Relaxed structures: I-42d ZnCN2(110) on P4mm BaTiO3(110)

2 cells of ZnCN2(110) on 3 of BaTiO3(110), with [001] along [1-10]; the film is strained by +3.2% and −1.5% in the plane and −2.2% along its normal. The learned potential PET-MAD placed the film on the substrate, for up to three pairs of terminations. DFT then relaxed up to 6 Å on each side of the interface, with the rest of the substrate held and the rest of the film rigid, and the same atoms of each slab alone.

The interface (21 Ba, 24 C, 48 N, 63 O, 21 Ti and 24 Zn atoms), relaxed in r2SCAN+rVV10:
201
Lattice="0 5.6231 0 -12.1137 0 0 0 0 50.4" pbc="T T F"
O -10.14 1.396 6.881
O -6.103 1.396 6.881
O -2.065 1.396 6.881
Ba -8.078 5.618 7.902
Ba -4.04 5.618 7.902
Ba -0.002 5.618 7.902
Ti -10.055 2.592 8.145
Ti -6.017 2.592 8.145
Ti -1.979 2.592 8.145
O -8.149 2.929 8.064
O -4.111 2.929 8.064
O -0.073 2.929 8.064
O -10.158 4.353 9.387
O -6.12 4.353 9.387
O -2.082 4.353 9.387
O -10.129 1.456 9.551
O -6.091 1.456 9.551
O -2.053 1.456 9.551
Ba -12.098 2.79 10.901
Ba -8.06 2.79 10.901
Ba -4.022 2.79 10.901
Ti -10.01 5.542 10.857
Ti -5.972 5.542 10.857
Ti -1.934 5.542 10.857
O -8.167 5.612 10.855
O -4.129 5.612 10.855
O -0.091 5.612 10.855
O -10.139 1.406 12.283
O -6.101 1.406 12.283
O -2.063 1.406 12.283
O -10.139 4.217 12.283
O -6.101 4.217 12.283
O -2.063 4.217 12.283
Ba -12.101 0 13.689
Ba -8.063 0 13.689
Ba -4.025 0 13.689
Ti -10.026 2.812 13.689
O -8.161 2.812 13.689
Ti -5.989 2.812 13.689
O -4.123 2.812 13.689
Ti -1.951 2.812 13.689
O -0.085 2.812 13.689
O -10.139 1.406 15.095
O -6.101 1.406 15.095
O -2.063 1.406 15.095
O -10.139 4.217 15.095
O -6.101 4.217 15.095
O -2.063 4.217 15.095
Ti -10.026 0 16.5
O -8.161 0 16.5
Ti -5.989 0 16.5
O -4.123 0 16.5
Ti -1.951 0 16.5
O -0.085 0 16.5
Ba -12.101 2.812 16.5
Ba -8.063 2.812 16.5
Ba -4.025 2.812 16.5
O -10.139 1.406 17.906
O -6.101 1.406 17.906
O -2.063 1.406 17.906
O -10.139 4.217 17.906
O -6.101 4.217 17.906
O -2.063 4.217 17.906
Ba -12.101 0 19.312
Ba -8.063 0 19.312
Ba -4.025 0 19.312
Ti -10.026 2.812 19.312
O -8.161 2.812 19.312
Ti -5.989 2.812 19.312
O -4.123 2.812 19.312
Ti -1.951 2.812 19.312
O -0.085 2.812 19.312
O -10.147 1.424 20.69
O -6.097 1.429 20.681
O -10.158 4.22 20.734
O -6.088 4.231 20.738
O -2.061 4.222 20.712
O -2.062 1.421 20.77
O -4.1 0.015 22.148
Ti -1.945 0.038 22.117
O -0.11 0.016 22.133
Ba -12.079 2.811 22.094
Ba -8.047 2.794 22.095
Ba -4.064 2.804 22.116
Ti -10.017 5.545 22.129
O -8.181 5.601 22.124
Ti -5.95 5.587 22.163
O -10.13 1.431 23.441
O -6.153 1.472 23.432
O -2.041 4.158 23.464
O -10.186 4.317 23.594
O -6.066 4.343 23.588
O -2.068 1.254 23.703
Ti -10.032 2.577 24.841
O -4.147 2.756 24.836
O -8.202 2.883 24.842
Ti -1.931 2.921 24.771
Ti -5.99 2.647 24.923
O -0.04 2.792 24.9
Ba -8.034 5.556 24.946
Ba -12.096 5.583 25.099
Ba -4.044 5.567 25.176
O -10.018 1.333 26.143
O -6.084 1.295 26.06
O -2.224 3.947 26.212
N -6.265 3.846 26.975
C -6.848 4.765 27.549
N -0.678 0.736 27.603
N -10.32 4.477 27.831
Zn -9.35 0.645 27.897
Zn -6.12 1.929 27.995
Zn -2.929 3.382 27.969
N -7.418 0.111 28.05
N -4.007 1.711 28.052
C -0.798 1.84 28.091
C -9.932 3.416 28.338
C -3.722 0.58 28.439
Zn -0.162 4.703 28.488
N -1.034 2.955 28.559
N -3.522 5.061 28.828
N -9.603 2.364 28.851
N -6.381 2.224 30.046
C -6.137 3.353 30.474
N -0.227 5.026 30.463
C -12.084 0.542 30.817
Zn -9.806 2.042 30.848
Zn -3.828 4.769 30.823
N -5.83 4.473 30.866
N -8.796 0.346 31.043
N -11.764 1.688 31.11
N -2.798 3.106 31.13
Zn -6.78 0.593 31.171
Zn -0.78 3.309 31.258
C -3.141 1.966 31.417
C -9.107 4.837 31.392
N -3.414 0.826 31.773
N -9.347 3.703 31.783
N -6.595 0.808 33.242
N -0.538 3.62 33.242
C -6.809 1.949 33.622
C -0.752 4.761 33.622
Zn -3.065 0.566 33.757
Zn -9.122 3.377 33.757
N -1.039 0.278 33.958
N -10.126 1.685 34.047
N -7.096 3.09 33.958
N -4.069 4.497 34.047
Zn -0.037 1.971 34.247
Zn -6.094 4.783 34.247
C -9.837 0.544 34.384
C -3.78 3.356 34.384
N -3.564 2.214 34.765
N -9.621 5.025 34.765
N -0.346 2.258 36.249
N -6.403 5.07 36.249
C -6.039 0.553 36.64
C -12.096 3.365 36.64
Zn -3.659 1.955 36.774
Zn -9.716 4.766 36.774
N -2.615 0.256 37.032
N -5.642 1.663 36.985
N -8.672 3.068 37.032
N -11.699 4.475 36.985
Zn -0.629 0.55 37.241
Zn -6.686 3.362 37.241
C -9.068 1.958 37.374
C -3.011 4.77 37.374
N -9.429 0.852 37.765
N -3.372 3.663 37.765
N -0.436 0.846 39.248
N -6.493 3.658 39.248
C -0.727 1.964 39.636
C -6.784 4.775 39.636
Zn -9.148 0.55 39.744
Zn -3.091 3.362 39.744
N -7.131 0.279 39.985
N -4.085 1.674 40.031
N -1.074 3.091 39.985
N -10.142 4.486 40.031
Zn -6.062 1.967 40.174
Zn -0.005 4.779 40.174
C -3.76 0.533 40.35
C -9.816 3.345 40.35
N -9.559 2.211 40.713
N -3.502 5.023 40.713
N -6.361 2.212 42.174
N -0.305 5.024 42.174
C -0.085 0.535 42.559
C -6.141 3.347 42.559
Zn -6.942 0.458 42.749
Zn -0.886 3.27 42.749
Zn -9.857 1.963 42.776
Zn -3.8 4.774 42.776
N -11.887 1.681 42.858
N -5.83 4.493 42.858
N -8.815 0.354 43.134
N -2.758 3.166 43.134
C -3.148 1.987 43.33
C -9.205 4.799 43.33
N -3.482 0.866 43.541
N -9.539 3.677 43.541

The strained slab of I-42d ZnCN2(110) alone (24 C, 48 N and 24 Zn atoms), relaxed in r2SCAN+rVV10:
96
Lattice="0 5.6231 0 -12.1137 0 0 0 0 30.24" pbc="T T F"
N -0.301 0.848 7.06
N -6.358 3.66 7.06
C -0.63 1.966 7.298
C -6.687 4.777 7.298
N -7.081 0.333 7.51
N -1.024 3.145 7.51
N -4.017 1.675 7.754
Zn -6.045 1.946 7.826
N -10.074 4.487 7.755
Zn -12.102 4.757 7.826
Zn -8.957 0.444 7.872
Zn -2.901 3.255 7.872
C -3.697 0.528 8.051
C -9.754 3.34 8.052
N -9.524 2.203 8.431
N -3.467 5.014 8.431
N -6.325 2.185 9.912
N -0.268 4.997 9.913
C -0.016 0.506 10.284
C -6.073 3.318 10.284
Zn -9.834 1.955 10.429
Zn -3.777 4.766 10.429
N -8.778 0.252 10.594
N -11.805 1.653 10.598
N -2.721 3.063 10.594
N -5.748 4.464 10.598
Zn -6.762 0.517 10.841
Zn -0.705 3.329 10.841
C -3.055 1.939 10.968
C -9.111 4.751 10.967
N -3.321 0.819 11.378
N -9.378 3.631 11.378
N -6.584 0.788 12.853
N -0.527 3.6 12.853
C -6.798 1.929 13.233
C -0.741 4.741 13.233
Zn -3.054 0.546 13.368
Zn -9.111 3.357 13.368
N -1.028 0.258 13.568
N -7.085 3.07 13.568
N -10.115 1.665 13.658
N -4.058 4.477 13.658
Zn -0.026 1.951 13.858
Zn -6.083 4.762 13.858
C -9.826 0.524 13.994
C -3.769 3.336 13.994
N -3.553 2.193 14.375
N -9.61 5.005 14.375
N -0.335 2.238 15.86
N -6.392 5.05 15.86
C -6.029 0.533 16.25
C -12.085 3.344 16.25
Zn -3.648 1.935 16.384
Zn -9.705 4.746 16.384
N -2.604 0.236 16.643
N -5.631 1.643 16.595
N -8.661 3.048 16.643
N -11.688 4.455 16.595
Zn -0.619 0.53 16.852
Zn -6.676 3.342 16.852
C -9.057 1.938 16.985
C -3.001 4.75 16.985
N -9.418 0.832 17.375
N -3.361 3.643 17.375
N -0.425 0.826 18.858
N -6.482 3.638 18.858
C -0.716 1.944 19.246
C -6.773 4.755 19.246
Zn -9.137 0.53 19.355
Zn -3.08 3.342 19.355
N -7.12 0.259 19.595
N -4.074 1.654 19.641
N -1.063 3.071 19.595
N -10.131 4.465 19.641
Zn -6.051 1.947 19.784
Zn -12.108 4.759 19.784
C -3.749 0.513 19.96
C -9.806 3.325 19.96
N -9.548 2.191 20.323
N -3.491 5.003 20.323
N -6.351 2.192 21.784
N -0.294 5.004 21.784
C -0.074 0.515 22.169
C -6.13 3.327 22.169
Zn -6.931 0.438 22.359
Zn -9.846 1.942 22.386
Zn -0.875 3.249 22.359
Zn -3.789 4.754 22.386
N -11.877 1.661 22.469
N -5.82 4.473 22.469
N -8.804 0.334 22.745
N -2.747 3.146 22.745
C -3.137 1.967 22.94
C -9.194 4.779 22.94
N -3.471 0.846 23.151
N -9.528 3.657 23.151
